Relaxed structures from a DFT study of an O vacancy near the interface of amorphous Al2O3 on amorphous In3GaZn2O8

They can include metastable forms and reference structures, such as a clean host or a free molecule. Learned potentials proposed many of the starting structures, and made any amorphous part.

A periodic cell (Al104Ga20In60O315Zn40, charge +2), relaxed in HSE06:
539
Lattice="11 11 0 -11 11 0 0 0 26.1985" pbc="T T T"
O -3.467 9.463 0.248
O 7.534 9.471 0.242
O 0.324 10.056 0.209
O 0.316 21.053 0.212
In -2.754 3.523 0.392
In -2.765 14.526 0.392
O -5.477 7.175 0.602
O 5.53 7.188 0.607
In 2.584 3.764 0.653
In 2.575 14.752 0.655
Zn -4.084 11.222 0.794
Zn 6.909 11.227 0.785
Zn -7.42 11.341 0.763
Zn 3.596 11.337 0.77
O -1.759 5.17 1.022
Ga -5.264 5.296 1.041
O -1.759 16.168 1.023
Ga -5.26 16.308 1.036
In 3.468 7.476 1.102
O 1.318 7.714 1.142
In -1.614 9.102 1.067
O -5.016 14.195 1.131
O 5.988 14.206 1.133
In 3.464 18.463 1.097
O 1.313 18.708 1.141
In -1.621 20.091 1.064
O 3.87 5.232 1.413
In 0.099 6.019 1.407
O 3.863 16.222 1.419
In 0.098 17.008 1.415
Zn 0.072 2.438 1.602
Zn 0.051 13.422 1.611
O -1.796 2.256 1.695
O -7.732 9.672 1.743
O -1.82 13.264 1.701
O 3.269 9.673 1.751
Zn -9.668 9.691 1.95
O -7.696 13.04 1.911
O 3.292 13.036 1.92
Zn 1.331 9.719 1.953
O 1.064 3.985 2.279
O 1.048 14.979 2.282
O -1.515 7.498 2.388
O -5.141 11.132 2.431
O 5.84 11.136 2.42
O -1.537 18.494 2.395
O -10.116 11.803 2.547
O -2.133 10.501 2.575
O 8.86 10.499 2.569
O 0.855 11.799 2.565
O -4.469 5.675 2.743
Zn -2.53 5.749 2.712
O -4.475 16.668 2.747
Zn -2.535 16.733 2.714
In -5.643 13.134 2.768
In 5.348 13.138 2.754
O -7.08 7.272 3.159
O 3.932 7.273 3.162
Zn 4.125 5.173 3.407
Ga 10.344 11.11 3.447
Zn 4.103 16.173 3.417
Zn -2.113 2.731 3.518
Ga -0.673 11.09 3.51
Ga -8.647 12.546 3.468
Ga 2.328 12.543 3.472
Zn -2.116 13.726 3.528
O 0.587 6.513 3.612
In -6.74 9.454 3.571
In 4.263 9.452 3.582
O 0.571 17.512 3.619
O 0.249 20.456 3.638
O 0.27 9.452 3.651
O -3.834 12.979 3.934
O 7.169 12.987 3.902
O -1.545 4.509 4.009
O -1.559 15.511 4.024
Ga -0.773 7.749 4.094
In -3.737 10.713 4.129
In 7.26 10.72 4.106
Ga -0.795 18.746 4.098
O 6.142 8.946 4.182
O -4.871 8.951 4.208
O -6.281 14.505 4.187
O 4.711 14.502 4.178
In 0.658 4.452 4.316
Zn 2.328 7.107 4.296
O 3.462 11.322 4.3
O -7.472 11.354 4.286
In 0.641 15.445 4.322
Zn 2.317 18.108 4.298
O -0.95 1.48 4.58
In -4.59 6.917 4.554
In 6.411 6.916 4.559
O -0.952 12.499 4.608
O 2.679 5.275 4.835
O 2.659 16.27 4.843
O 1.78 2.579 4.889
O 1.765 13.58 4.896
O -2.46 7.154 4.958
O -2.473 18.158 4.984
O -8.086 8.72 5.231
O 2.954 8.688 5.261
Zn 1.197 9.498 5.412
Zn 1.158 20.508 5.41
O -2.158 10.198 5.552
O 8.751 10.208 5.632
In -4.669 13.906 5.6
In 6.302 13.899 5.566
O -4.146 5.013 5.654
O -4.15 16.01 5.657
O -0.163 8.122 5.893
O 6.283 11.527 5.89
O -0.196 19.127 5.892
In -2.041 5.019 6.022
Zn -6.636 11.518 6.019
O -4.618 11.519 5.985
Zn 4.271 11.517 6.038
In -2.051 16.009 6.05
In 3.151 3.86 6.176
In 3.113 14.865 6.208
O 0.1 4.896 6.287
O -5.842 6.963 6.254
O 5.254 7.006 6.321
O 0.089 15.88 6.304
Zn 1.188 1.6 6.535
In -1.862 12.075 6.462
In 9.209 12.077 6.454
Zn 1.161 12.574 6.524
O -6.448 13.393 6.612
O 4.527 13.391 6.618
O -2.895 2.947 6.694
O -2.871 13.977 6.744
In -2.143 8.43 6.755
In -2.159 19.415 6.783
O 1.264 10.647 6.919
O -9.922 10.675 6.904
Zn 0.37 6.61 7.072
In -7.128 8.286 7.094
In 3.893 8.266 7.134
Zn 0.349 17.607 7.067
Zn -5.166 5.472 7.267
Zn -5.09 16.493 7.322
O -0.393 2.129 7.448
O -0.394 12.985 7.516
O -1.678 6.475 7.602
O -6.668 10.317 7.592
O 4.386 10.302 7.633
O -1.686 17.472 7.638
O 2.157 2.834 7.759
In 6.48 10.827 7.844
O 2.13 13.803 7.76
O 1.779 7.771 7.927
O -3.824 8.781 7.907
O 1.728 18.805 7.88
O 4.176 4.727 8.024
O 7.212 8.864 8.006
In -4.547 10.793 7.993
O 4.153 15.703 8.035
Ga 0.972 9.492 8.287
Ga 0.883 20.498 8.277
O -2.632 11.574 8.379
O 8.366 11.623 8.373
In -6.955 13.529 8.683
In 4.003 13.491 8.694
In -3.192 13.81 8.846
In 7.762 13.799 8.768
O -4.185 4.8 8.867
O -0.78 9.221 8.872
O 5.961 12.65 8.94
O -4.126 15.834 8.9
O -0.846 20.232 8.941
O -5.017 12.733 8.952
In 0.397 3.054 9.067
In 0.385 14.013 9.095
Zn -2.437 5.686 9.184
O -6.651 8.037 9.166
O 4.42 8.039 9.203
Zn -2.323 16.619 9.261
O -1.555 3.95 9.626
O -1.52 14.862 9.71
In -4.486 8.137 9.755
In 6.583 8.136 9.812
In -7.021 10.104 9.84
Zn 2.211 18.562 9.818
Zn 2.196 7.554 9.904
O 1.895 9.632 9.914
O -9.154 9.672 9.86
In 4.054 10.063 9.896
In 4.607 5.281 9.97
O 3.353 11.994 9.982
O -7.681 12.068 9.967
In 4.708 16.242 9.972
In -1.668 11.083 10.131
In 9.298 11.138 10.148
O -4.916 10.146 10.194
O -0.08 1.339 10.268
O 1.763 3.847 10.416
O -2.551 7.259 10.383
Ga -0.89 8.091 10.389
O -0.073 12.323 10.358
O 1.818 14.804 10.379
O -2.527 18.201 10.493
Ga -0.904 19.128 10.494
O 6.119 10.033 10.608
Zn -9.435 11.495 10.625
O 0.445 6.899 10.682
Zn 1.592 11.476 10.674
O -6.429 14.327 10.695
O 4.584 14.292 10.681
O 0.475 17.978 10.68
O 8.002 12.813 10.85
Zn -5.018 12.687 10.929
O -2.989 12.682 10.862
Zn 5.973 12.768 10.925
O -5.062 6.521 11.014
O 5.889 6.509 10.992
O 3.149 17.351 11.013
O 3.149 6.384 11.126
In -1.923 3.349 11.648
O -1.155 9.551 11.562
Ga -8.035 13.877 11.56
Ga 2.969 13.896 11.598
O -1.233 20.621 11.623
In 1.366 16.37 11.817
In 1.359 5.346 11.893
In -1.721 13.919 11.866
O -7.172 9.508 12.005
O 3.932 9.441 12.134
Zn -3.427 17.263 12.062
Zn -3.273 6.667 12.181
In -6.521 7.436 12.262
O -8.866 12.389 12.282
O 2.156 12.399 12.315
In 4.613 7.404 12.395
O -0.1 14.93 12.425
O -0.182 3.713 12.528
O -3.069 4.769 12.63
Zn 5.649 10.377 12.626
O -2.986 15.536 12.64
Zn -5.339 10.262 12.704
O -5.573 12.171 12.67
O 5.423 12.288 12.677
O -4.712 8.387 12.752
O 2.847 4.143 12.9
O 2.915 15.232 12.855
O 6.713 7.787 13.007
Ga -1.031 9.029 13.344
O -0.924 12.394 13.338
Ga -0.664 20.888 13.382
O -0.74 0.765 13.515
O -2.243 7.642 13.56
Ga 0.898 12.458 13.622
Ga 1 1.472 13.667
In -8.369 9.447 13.686
In 2.55 9.408 13.699
O 0.674 8.402 13.763
O 0.632 19.599 13.771
O 0.725 5.686 13.931
O 0.736 16.782 13.881
O 3.483 7.472 14.047
O 3.431 18.491 13.999
Al -0.023 15.23 14.14
Al -0.097 4.187 14.204
Ga -5.077 13.012 14.196
Ga 5.96 13.105 14.184
O -5.295 14.867 14.221
Al -3.428 4.289 14.297
O 7.813 13.443 14.342
O 5.74 14.93 14.263
Al -3.448 15.182 14.307
Zn 3.887 4.485 14.387
Zn 3.881 15.5 14.397
O -3.276 13.389 14.472
O 6.229 10.371 14.583
O -9.421 10.98 14.582
O 1.444 10.959 14.553
In -3.852 8.476 14.651
O -4.642 10.408 14.661
O 0.978 13.918 14.749
O 0.866 2.856 14.821
In 7.178 8.549 14.788
O 9.193 9.728 14.836
Al 0.721 7.078 14.941
O -1.53 9.957 14.882
Al 0.71 18.174 14.865
O -1.535 15.438 15.043
O -1.593 4.5 15.079
In -1.829 12.078 15.233
In 9.126 12.126 15.304
O -3.711 5.742 15.393
O -3.676 16.674 15.39
O -0.887 18.223 15.734
O -7.877 9.331 15.761
O 3.075 9.334 15.761
O -0.777 7.255 15.905
Al -7.361 7.591 15.87
Al 3.653 7.586 15.9
O -5.755 12.544 15.91
O 5.265 12.588 15.874
O 4.047 16.762 15.94
O 4.077 5.725 15.953
Al -2.035 5.999 16.016
O 5.629 7.643 16.023
O -5.379 7.667 15.98
Al -1.995 16.857 16.01
O 1.874 17.848 16.132
O 1.929 6.809 16.159
Al 6.064 11.033 16.225
O 3 3.497 16.311
Al -1.215 8.964 16.348
Al -9.102 10.488 16.304
Al 1.847 10.515 16.28
Al -4.851 11.034 16.278
O 3.019 14.533 16.292
Al -1.254 19.89 16.339
Al 5.795 5.818 16.431
Al -5.232 5.854 16.428
Al 1.24 13.642 16.515
Al 1.225 2.634 16.601
O -0.639 2.051 16.747
Al 2.383 5.161 16.725
O -2.903 8.445 16.655
O 8.069 8.452 16.745
O 7.748 11.409 16.734
O -0.587 13.046 16.696
Al 2.348 16.191 16.709
O -3.179 11.392 16.788
O 0.313 9.721 16.949
O -8.961 12.116 16.907
O 2.078 12.141 16.878
O 0.281 20.683 16.881
O 0.622 4.32 17.041
Al -6.456 13.832 16.963
Al 4.544 13.864 16.953
O 0.641 15.31 17.047
O -5.241 15.133 17.229
O 5.741 15.172 17.224
Al -1.231 3.595 17.428
O -5.499 9.833 17.401
O 5.484 9.835 17.386
Al -1.208 14.534 17.439
Al -4.458 8.267 17.515
O -2.119 5.165 17.574
Al 6.495 8.234 17.566
O -2.091 16.122 17.588
O 8.028 13.878 17.825
O -7.178 7.726 17.87
O 3.833 7.74 17.887
O -2.943 13.861 17.854
O -4.387 6.399 17.992
O -4.38 17.363 18.008
Al -3.747 4.454 18.139
O -8.423 10.226 18.196
O 2.588 10.264 18.221
Al -3.734 15.42 18.157
Al -6.917 9.38 18.337
Al 7.875 12.216 18.329
Al 4.072 9.401 18.356
Al -3.094 12.203 18.354
O 4.222 13.017 18.439
O 2.522 5.305 18.469
O -6.807 13.007 18.458
O 2.52 16.313 18.456
Al 0.835 9.627 18.689
Al -8.477 12.118 18.729
Al 2.549 12.138 18.714
Al 0.812 20.613 18.655
O 1.406 2.584 18.763
O 1.432 13.574 18.806
Al 2.692 6.96 18.984
Al 2.687 17.962 18.977
Al 1.083 4.383 19.116
Al 1.094 15.37 19.105
O 1.298 18.998 19.15
O -0.814 3.498 19.206
O 1.317 8.005 19.175
O -4.543 11.608 19.175
O 6.454 11.596 19.169
O -0.788 14.484 19.216
O -0.871 20.095 19.243
O -4.199 8.546 19.262
O 6.765 8.519 19.294
O -0.857 9.101 19.27
O 9.308 11.867 19.322
O -1.671 11.877 19.36
Al -0.14 1.847 19.518
O 0.016 5.766 19.46
O -10.219 11.214 19.523
O 0.022 16.757 19.454
O 0.785 11.209 19.574
Al -0.109 12.841 19.552
Al -3.81 6.818 19.717
Al -3.809 17.788 19.736
O -3.518 4.753 19.888
Al -0.357 7.452 19.922
O -3.511 15.741 19.902
Al -0.357 18.442 19.915
Al -1.591 5.059 19.97
O -2.098 6.826 20.048
Al -5.942 12.547 19.978
Al 5.069 12.556 19.972
Al -1.576 16.043 19.968
O -2.093 17.815 20.039
O -6.497 9.371 20.131
O 4.499 9.38 20.146
Al 9.448 10.351 20.246
Al -4.649 10.005 20.298
Al 6.342 10.001 20.316
Al -1.538 10.356 20.269
O -7.681 11.885 20.403
O 3.348 11.903 20.394
O 3.418 6.782 20.57
O 3.403 17.793 20.569
O 1.818 4.316 20.906
O -5.098 6.405 20.884
O 5.908 6.395 20.909
O 1.818 15.325 20.912
O -5.118 13.845 20.979
O 5.893 13.854 20.968
O -3.051 10.227 21.067
O 7.948 10.217 21.062
O 0.432 1.907 21.245
Al -6.2 7.783 21.306
Al 4.803 7.78 21.319
O 0.431 12.908 21.286
Al 6.106 15.652 21.337
Al -10.064 11.195 21.445
O -5.464 11.379 21.385
O 5.55 11.39 21.39
Al -4.899 15.64 21.355
O -8.952 9.825 21.531
Al -7.235 10.483 21.482
Al 3.767 10.507 21.482
Al 0.927 11.196 21.483
O -1.185 4.65 21.64
O 0.126 7.445 21.631
O 2.057 9.841 21.556
O -1.181 15.645 21.643
O 0.128 18.441 21.623
Al 2.916 5.504 21.666
O -0.614 10.41 21.745
O 10.39 10.413 21.71
Al 2.916 16.51 21.664
O -4.862 8.814 21.957
O 6.134 8.821 21.972
Al 1.337 3.1 22.091
Al 1.345 14.11 22.1
O 4.328 4.576 22.231
O 4.332 15.582 22.221
Al -4.516 12.686 22.312
Al 6.488 12.704 22.308
Al 1.671 8.167 22.401
Al 1.67 19.166 22.392
Al 0.077 5.77 22.531
Al 0.082 16.768 22.533
O -7.407 8.296 22.582
O 3.588 8.281 22.589
Al -3.477 9.593 22.654
Al 7.527 9.598 22.659
O -2.861 13.304 22.698
O 8.144 13.311 22.696
O -3.848 4.866 22.838
O 1.85 6.311 22.811
O -3.848 15.857 22.849
O 1.855 17.32 22.813
Al -2.205 4.12 22.99
O -8.279 13.415 23.014
O 2.729 13.42 23.019
Al -2.206 15.11 22.987
O 0.606 4.053 23.332
O -7.057 10.921 23.286
O 3.951 10.932 23.288
O 0.613 15.062 23.342
Al -0.59 9.999 23.439
O -10.023 11.417 23.407
O 0.984 11.421 23.44
Al -0.575 21.015 23.413
O -2.063 8.908 23.472
Al -6.893 14.388 23.524
Al 4.112 14.4 23.522
O -2.049 19.918 23.459
O -4.009 11.094 23.555
O 7.003 11.101 23.561
O -5.451 13.375 23.693
O 5.556 13.39 23.689
O -1.228 5.893 23.764
O -1.225 16.9 23.762
O 0.707 8.812 23.864
Al -8.395 11.851 23.868
Al 2.617 11.861 23.884
O 0.709 19.817 23.856
O -6.035 6.454 24.068
O 4.972 6.459 24.078
Al -4.493 5.774 24.235
Al -6.902 7.917 24.212
Al 4.102 7.92 24.218
Al -4.485 16.78 24.24
Al -5.626 10.81 24.335
Al 5.382 10.82 24.334
Al -2.476 12.521 24.264
Al 8.522 12.52 24.26
Al -1.798 7.386 24.416
Al -1.792 18.396 24.405
O -1.679 3.363 24.606
O -1.201 11.322 24.569
O 9.805 11.326 24.556
O -1.679 14.361 24.605
O -3.493 7.125 24.838
O -5.658 9.108 24.807
O 5.342 9.118 24.809
O -3.488 18.141 24.827
Al 0.057 3.825 24.966
Al 0.055 14.828 24.972
O -7.014 14.381 25.304
O 3.986 14.389 25.303
O 2.775 19.047 25.349
Al 0.495 0.586 25.361
O 2.779 8.052 25.352
Al 0.503 11.59 25.36
O -8.69 11.582 25.539
O -4.431 4.63 25.582
Al 0.98 8.406 25.624
O 2.321 11.599 25.556
O -3.569 12.791 25.645
O 7.436 12.797 25.647
Al -5.344 13.565 25.594
Al 5.665 13.589 25.587
O -4.42 15.65 25.596
Al 0.976 19.404 25.618
O 0.435 2.307 25.845
O -0.778 7.773 25.791
Al -4.5 8.218 25.814
Al 6.502 8.226 25.809
O -5.841 11.752 25.829
O 5.164 11.767 25.825
O -0.778 18.773 25.788
O 0.431 13.309 25.855
O 1.003 4.919 25.977
O 1.004 15.92 25.982
